Relaxed structures from a DFT study of ZnMe2 adsorbed on amorphous Al2O3 with 7.2 OH per nm²

They can include metastable forms and reference structures, such as a clean host or a free molecule. Learned potentials proposed many of the starting structures, and made any amorphous part.

A slab (Al36C2H20O61Zn), relaxed in r2SCAN+rVV10 with the first 52 atoms held:
120
Lattice="10.3634 0 0 -0.0736 10.699 0 0 0 33" pbc="T T F"
H 0.559 4.656 5
H 9.607 0.713 5.199
H 5.632 10.403 5.731
O 0.467 5.129 5.829
O 9.748 10.666 5.761
H 9.216 6.821 6.071
O 5.081 10.394 6.52
H 5.85 3.325 6.611
H 1.074 0.032 6.696
O 8.667 6.339 6.703
O 9.895 2.857 6.856
O 7.309 9.059 6.923
O 7.394 1.112 7.008
O 5.21 2.731 7.013
O 2.407 3.369 7.13
Al 9.449 4.684 7.081
Al 1.776 5.05 7.104
O 2.843 6.349 7.106
Al 8.641 10.293 7.097
O 1.708 0.529 7.281
Al 1.059 2.227 7.485
Al 5.694 1.061 7.626
O 7.882 4.029 7.639
O 9.609 8.793 7.656
Al 5.698 9.097 7.78
Al 8.473 2.212 7.85
Al 8.071 7.673 7.858
O 3.776 9.044 8.201
Al 3.864 3.176 8.336
O 0.419 4.942 8.326
O 9.387 0.712 8.424
Al 3.141 7.388 8.432
O 4.031 1.361 8.509
O 6.329 7.542 8.528
Al 2.936 10.63 8.5
O 5.972 10.427 8.972
Al 6.879 4.149 9.114
O 0.801 2.328 9.245
O 5.134 4.168 9.174
Al 10.305 8.272 9.16
O 1.593 7.613 9.329
O 9.011 7.104 9.36
O 7.605 2.534 9.503
O 2.728 4.054 9.619
Al 0.226 0.58 9.739
O 4.096 6.629 9.674
Al 0.954 4.024 9.782
O 1.936 10.629 9.955
O 7.274 5.504 10.122
Al 5.875 6.843 10.183
O 9.971 9.604 10.252
Al 4.009 4.947 10.604
Al 5.895 10.124 10.643
Al 8.891 5.939 10.696
O 10.041 4.544 10.941
Al 8.022 1.815 11.083
Al 1.988 7.261 11.083
O 9.748 1.32 11.222
O 6.374 8.45 11.194
O 4.397 10.535 11.5
O 6.906 0.55 11.571
O 2.47 5.641 11.57
O 5.237 5.965 11.617
O 0.261 7.415 11.656
Al 2.561 10.385 11.695
O 4.507 3.566 11.777
Al 10.097 9.117 11.896
O 2.739 8.525 12.06
O 7.648 3.125 12.18
O 2.309 1.424 12.328
O 8.597 5.931 12.504
O 0.884 10.214 12.531
Al 0.414 1.192 12.715
Al 3.496 2.579 12.847
Al 6.017 3.338 12.772
Al 9.639 4.358 12.786
Al 7.064 8.511 12.875
O 8.815 8.622 12.964
Al 5.334 0.224 13.056
O 0.276 2.912 13.319
Al 2.252 5.36 13.321
Al 5.123 6.141 13.321
O 5.089 1.911 13.495
O 0.527 5.496 13.511
Al 9.954 7.031 13.456
H 1.211 3.256 13.625
O 2.605 3.733 13.802
O 6.483 7.148 13.802
O 6.628 10.003 13.79
O 6.042 4.714 13.912
O 3.49 6.559 13.863
Al 2.852 8.326 13.943
O 3.861 9.989 13.895
O 9.459 0.91 13.988
Al 7.63 5.638 14.091
O 0.98 8.024 14.165
O 8.636 4.141 14.338
Al 8.058 10.649 14.669
Al 9.191 2.529 14.838
H 3.772 10.192 14.845
O 8.849 6.736 14.939
H 0.854 8.317 15.077
H 2.302 0.891 15.288
H 8.571 7.584 15.347
O 7.652 1.569 15.382
O 3.003 8.572 15.689
O 8.479 9.397 15.792
H 3.912 1.379 15.859
H 6.894 1.842 15.898
C 2.842 1.404 16.093
O 10.244 2.715 16.219
H 1.226 5.599 16.161
Zn 2.177 3.218 16.284
H 2.888 7.821 16.274
H 2.933 5.623 16.643
H 8.934 9.617 16.606
H 10.057 3.511 16.725
C 1.982 5.096 16.776
H 2.685 0.806 16.994
H 1.689 5.229 17.822

A slab (Al36C2H20O61Zn), relaxed in r2SCAN+rVV10 with the first 52 atoms held:
120
Lattice="10.3634 0 0 -0.0736 10.699 0 0 0 33" pbc="T T F"
H 0.559 4.656 5
H 9.607 0.713 5.199
H 5.632 10.403 5.731
O 0.467 5.129 5.829
O 9.748 10.666 5.761
H 9.216 6.821 6.071
O 5.081 10.394 6.52
H 5.85 3.325 6.611
H 1.074 0.032 6.696
O 8.667 6.339 6.703
O 9.895 2.857 6.856
O 7.309 9.059 6.923
O 7.394 1.112 7.008
O 5.21 2.731 7.013
O 2.407 3.369 7.13
Al 9.449 4.684 7.081
Al 1.776 5.05 7.104
O 2.843 6.349 7.106
Al 8.641 10.293 7.097
O 1.708 0.529 7.281
Al 1.059 2.227 7.485
Al 5.694 1.061 7.626
O 7.882 4.029 7.639
O 9.609 8.793 7.656
Al 5.698 9.097 7.78
Al 8.473 2.212 7.85
Al 8.071 7.673 7.858
O 3.776 9.044 8.201
Al 3.864 3.176 8.336
O 0.419 4.942 8.326
O 9.387 0.712 8.424
Al 3.141 7.388 8.432
O 4.031 1.361 8.509
O 6.329 7.542 8.528
Al 2.936 10.63 8.5
O 5.972 10.427 8.972
Al 6.879 4.149 9.114
O 0.801 2.328 9.245
O 5.134 4.168 9.174
Al 10.305 8.272 9.16
O 1.593 7.613 9.329
O 9.011 7.104 9.36
O 7.605 2.534 9.503
O 2.728 4.054 9.619
Al 0.226 0.58 9.739
O 4.096 6.629 9.674
Al 0.954 4.024 9.782
O 1.936 10.629 9.955
O 7.274 5.504 10.122
Al 5.875 6.843 10.183
O 9.971 9.604 10.252
Al 4.009 4.947 10.604
Al 5.885 10.115 10.639
Al 8.892 5.933 10.702
O 10.057 4.55 10.953
Al 8.011 1.817 11.089
Al 1.99 7.268 11.084
O 9.739 1.323 11.213
O 6.375 8.447 11.192
O 4.386 10.527 11.496
O 6.879 0.554 11.575
O 2.479 5.65 11.569
O 5.233 5.974 11.622
O 0.271 7.421 11.663
Al 2.55 10.4 11.686
O 4.512 3.569 11.766
Al 10.098 9.121 11.896
O 2.732 8.538 12.068
O 7.627 3.123 12.178
O 2.312 1.421 12.331
O 8.615 5.925 12.513
O 0.874 10.228 12.539
Al 0.39 1.208 12.718
Al 3.494 2.588 12.832
Al 6.009 3.337 12.779
Al 9.68 4.365 12.814
Al 7.067 8.503 12.874
Al 5.363 0.236 13.025
O 8.819 8.611 12.956
O 0.312 2.923 13.315
Al 2.272 5.352 13.312
Al 5.128 6.142 13.327
O 5.073 1.908 13.484
O 0.554 5.523 13.541
Al 9.957 7.043 13.465
H 1.243 3.248 13.652
O 2.637 3.742 13.802
O 6.489 7.144 13.806
O 6.626 9.99 13.78
O 9.399 0.929 13.943
O 6.044 4.715 13.917
O 3.487 6.577 13.877
Al 2.856 8.341 13.933
O 3.905 9.957 13.918
Al 7.641 5.628 14.097
O 0.979 8.065 14.191
O 8.655 4.134 14.343
Al 8.04 10.65 14.669
Al 9.138 2.51 14.887
O 8.852 6.74 14.942
H 3.982 10.162 14.867
H 0.729 8.535 14.997
H 8.57 7.588 15.35
O 7.592 1.548 15.375
O 3.033 8.534 15.729
O 8.496 9.39 15.768
H 4.47 1.37 16.005
H 6.89 1.721 16.008
H 2.716 7.785 16.239
O 10.156 2.478 16.265
H 9.036 9.607 16.535
H 5.241 10.559 16.455
H 0.244 3.263 16.57
C 4.505 0.548 16.727
Zn 2.711 10.325 16.968
H 0.33 0.083 17.162
H 0.534 9.012 17.336
C 0.9 10.011 17.602
H 4.77 0.986 17.695
H 0.812 10.108 18.687

A slab (Al36C2H20O61Zn), relaxed in r2SCAN+rVV10 with the first 52 atoms held:
120
Lattice="10.3634 0 0 -0.0736 10.699 0 0 0 33" pbc="T T F"
H 0.559 4.656 5
H 9.607 0.713 5.199
H 5.632 10.403 5.731
O 0.467 5.129 5.829
O 9.748 10.666 5.761
H 9.216 6.821 6.071
O 5.081 10.394 6.52
H 5.85 3.325 6.611
H 1.074 0.032 6.696
O 8.667 6.339 6.703
O 9.895 2.857 6.856
O 7.309 9.059 6.923
O 7.394 1.112 7.008
O 5.21 2.731 7.013
O 2.407 3.369 7.13
Al 9.449 4.684 7.081
Al 1.776 5.05 7.104
O 2.843 6.349 7.106
Al 8.641 10.293 7.097
O 1.708 0.529 7.281
Al 1.059 2.227 7.485
Al 5.694 1.061 7.626
O 7.882 4.029 7.639
O 9.609 8.793 7.656
Al 5.698 9.097 7.78
Al 8.473 2.212 7.85
Al 8.071 7.673 7.858
O 3.776 9.044 8.201
Al 3.864 3.176 8.336
O 0.419 4.942 8.326
O 9.387 0.712 8.424
Al 3.141 7.388 8.432
O 4.031 1.361 8.509
O 6.329 7.542 8.528
Al 2.936 10.63 8.5
O 5.972 10.427 8.972
Al 6.879 4.149 9.114
O 0.801 2.328 9.245
O 5.134 4.168 9.174
Al 10.305 8.272 9.16
O 1.593 7.613 9.329
O 9.011 7.104 9.36
O 7.605 2.534 9.503
O 2.728 4.054 9.619
Al 0.226 0.58 9.739
O 4.096 6.629 9.674
Al 0.954 4.024 9.782
O 1.936 10.629 9.955
O 7.274 5.504 10.122
Al 5.875 6.843 10.183
O 9.971 9.604 10.252
Al 4.009 4.947 10.604
Al 5.891 10.118 10.639
Al 8.889 5.933 10.704
O 10.057 4.553 10.956
Al 8.013 1.82 11.09
Al 1.99 7.269 11.084
O 9.741 1.327 11.207
O 6.383 8.448 11.184
O 4.39 10.523 11.499
O 6.885 0.553 11.579
O 2.472 5.648 11.562
O 5.232 5.974 11.62
O 0.273 7.432 11.674
Al 2.552 10.401 11.692
O 4.513 3.57 11.768
Al 10.096 9.131 11.898
O 2.736 8.535 12.069
O 7.626 3.124 12.179
O 2.308 1.431 12.316
O 8.618 5.935 12.517
O 0.878 10.231 12.54
Al 0.392 1.214 12.709
Al 3.491 2.591 12.828
Al 6.01 3.338 12.783
Al 9.68 4.374 12.818
Al 7.07 8.504 12.864
Al 5.349 0.239 13.031
O 8.821 8.636 12.976
O 0.308 2.925 13.324
Al 2.272 5.349 13.304
Al 5.131 6.141 13.327
O 5.067 1.91 13.492
O 0.558 5.53 13.544
Al 9.964 7.05 13.472
H 1.246 3.251 13.655
O 2.629 3.739 13.799
O 6.491 7.149 13.792
O 6.604 9.982 13.78
O 9.39 0.929 13.913
O 6.047 4.717 13.915
O 3.486 6.571 13.86
Al 2.853 8.338 13.932
O 3.832 10.012 13.909
Al 7.638 5.632 14.113
O 0.99 8.072 14.215
O 8.657 4.139 14.345
Al 8.039 10.65 14.646
H 3.815 10.257 14.848
Al 9.151 2.509 14.873
O 8.859 6.746 14.942
H 0.715 8.575 14.991
O 7.608 1.547 15.363
H 8.575 7.588 15.355
O 3.135 8.494 15.719
O 8.544 9.4 15.75
H 5.083 0.694 16.024
H 6.944 1.719 16.035
H 2.84 7.719 16.204
O 10.149 2.457 16.264
H 5.187 6.275 16.307
H 0.284 3.219 16.553
Zn 5.136 8.818 16.664
H 8.68 9.62 16.673
H 6.777 6.86 16.831
C 5.168 0.062 16.916
C 5.699 6.979 16.971
H 4.308 0.312 17.545
H 6.058 0.392 17.464
H 5.483 6.66 17.995

A slab (Al36C2H20O61Zn), relaxed in r2SCAN+rVV10 with the first 52 atoms held:
120
Lattice="10.3634 0 0 -0.0736 10.699 0 0 0 33" pbc="T T F"
H 0.559 4.656 5
H 9.607 0.713 5.199
H 5.632 10.403 5.731
O 0.467 5.129 5.829
O 9.748 10.666 5.761
H 9.216 6.821 6.071
O 5.081 10.394 6.52
H 5.85 3.325 6.611
H 1.074 0.032 6.696
O 8.667 6.339 6.703
O 9.895 2.857 6.856
O 7.309 9.059 6.923
O 7.394 1.112 7.008
O 5.21 2.731 7.013
O 2.407 3.369 7.13
Al 9.449 4.684 7.081
Al 1.776 5.05 7.104
O 2.843 6.349 7.106
Al 8.641 10.293 7.097
O 1.708 0.529 7.281
Al 1.059 2.227 7.485
Al 5.694 1.061 7.626
O 7.882 4.029 7.639
O 9.609 8.793 7.656
Al 5.698 9.097 7.78
Al 8.473 2.212 7.85
Al 8.071 7.673 7.858
O 3.776 9.044 8.201
Al 3.864 3.176 8.336
O 0.419 4.942 8.326
O 9.387 0.712 8.424
Al 3.141 7.388 8.432
O 4.031 1.361 8.509
O 6.329 7.542 8.528
Al 2.936 10.63 8.5
O 5.972 10.427 8.972
Al 6.879 4.149 9.114
O 0.801 2.328 9.245
O 5.134 4.168 9.174
Al 10.305 8.272 9.16
O 1.593 7.613 9.329
O 9.011 7.104 9.36
O 7.605 2.534 9.503
O 2.728 4.054 9.619
Al 0.226 0.58 9.739
O 4.096 6.629 9.674
Al 0.954 4.024 9.782
O 1.936 10.629 9.955
O 7.274 5.504 10.122
Al 5.875 6.843 10.183
O 9.971 9.604 10.252
Al 4.009 4.947 10.604
Al 5.885 10.12 10.643
Al 8.89 5.938 10.701
O 10.049 4.543 10.945
Al 8.013 1.813 11.085
Al 1.99 7.264 11.084
O 9.743 1.326 11.214
O 6.373 8.452 11.201
O 4.389 10.536 11.508
O 6.891 0.548 11.576
O 2.476 5.645 11.568
O 5.235 5.97 11.619
O 0.266 7.418 11.656
Al 2.555 10.387 11.687
O 4.508 3.568 11.772
Al 10.094 9.118 11.896
O 2.735 8.53 12.065
O 7.629 3.116 12.178
O 2.309 1.419 12.328
O 8.607 5.929 12.507
O 0.88 10.218 12.529
Al 0.405 1.197 12.707
Al 3.495 2.58 12.831
Al 6.011 3.336 12.779
Al 9.671 4.36 12.791
Al 7.069 8.517 12.886
O 8.82 8.613 12.965
Al 5.353 0.23 13.053
O 0.299 2.908 13.342
Al 2.265 5.354 13.315
Al 5.131 6.147 13.325
O 5.075 1.911 13.499
O 0.543 5.503 13.513
Al 9.958 7.032 13.454
H 1.268 3.257 13.637
O 2.596 3.721 13.792
O 6.49 7.15 13.809
O 6.646 10.014 13.803
O 6.044 4.716 13.909
O 3.493 6.559 13.873
Al 2.846 8.326 13.942
O 3.915 9.964 13.919
O 9.433 0.91 13.954
Al 7.634 5.625 14.102
O 0.983 8.026 14.171
O 8.66 4.136 14.317
Al 8.064 10.659 14.698
Al 9.209 2.524 14.835
O 8.858 6.727 14.94
H 3.931 10.015 14.892
H 0.856 8.275 15.096
O 7.698 1.58 15.436
H 8.582 7.567 15.364
O 3.002 8.604 15.692
O 8.498 9.393 15.8
H 7.088 1.863 16.12
H 1.423 5.549 16.117
H 0.765 2.843 16.208
O 10.178 2.729 16.269
H 2.917 7.871 16.303
H 7.021 4.283 16.528
H 8.901 9.599 16.644
Zn 9.529 4.831 17.035
C 0.911 5.694 17.074
H 0.813 6.773 17.238
C 7.655 4.418 17.413
H 1.564 5.305 17.86
H 7.608 3.481 17.981
H 7.169 5.178 18.03
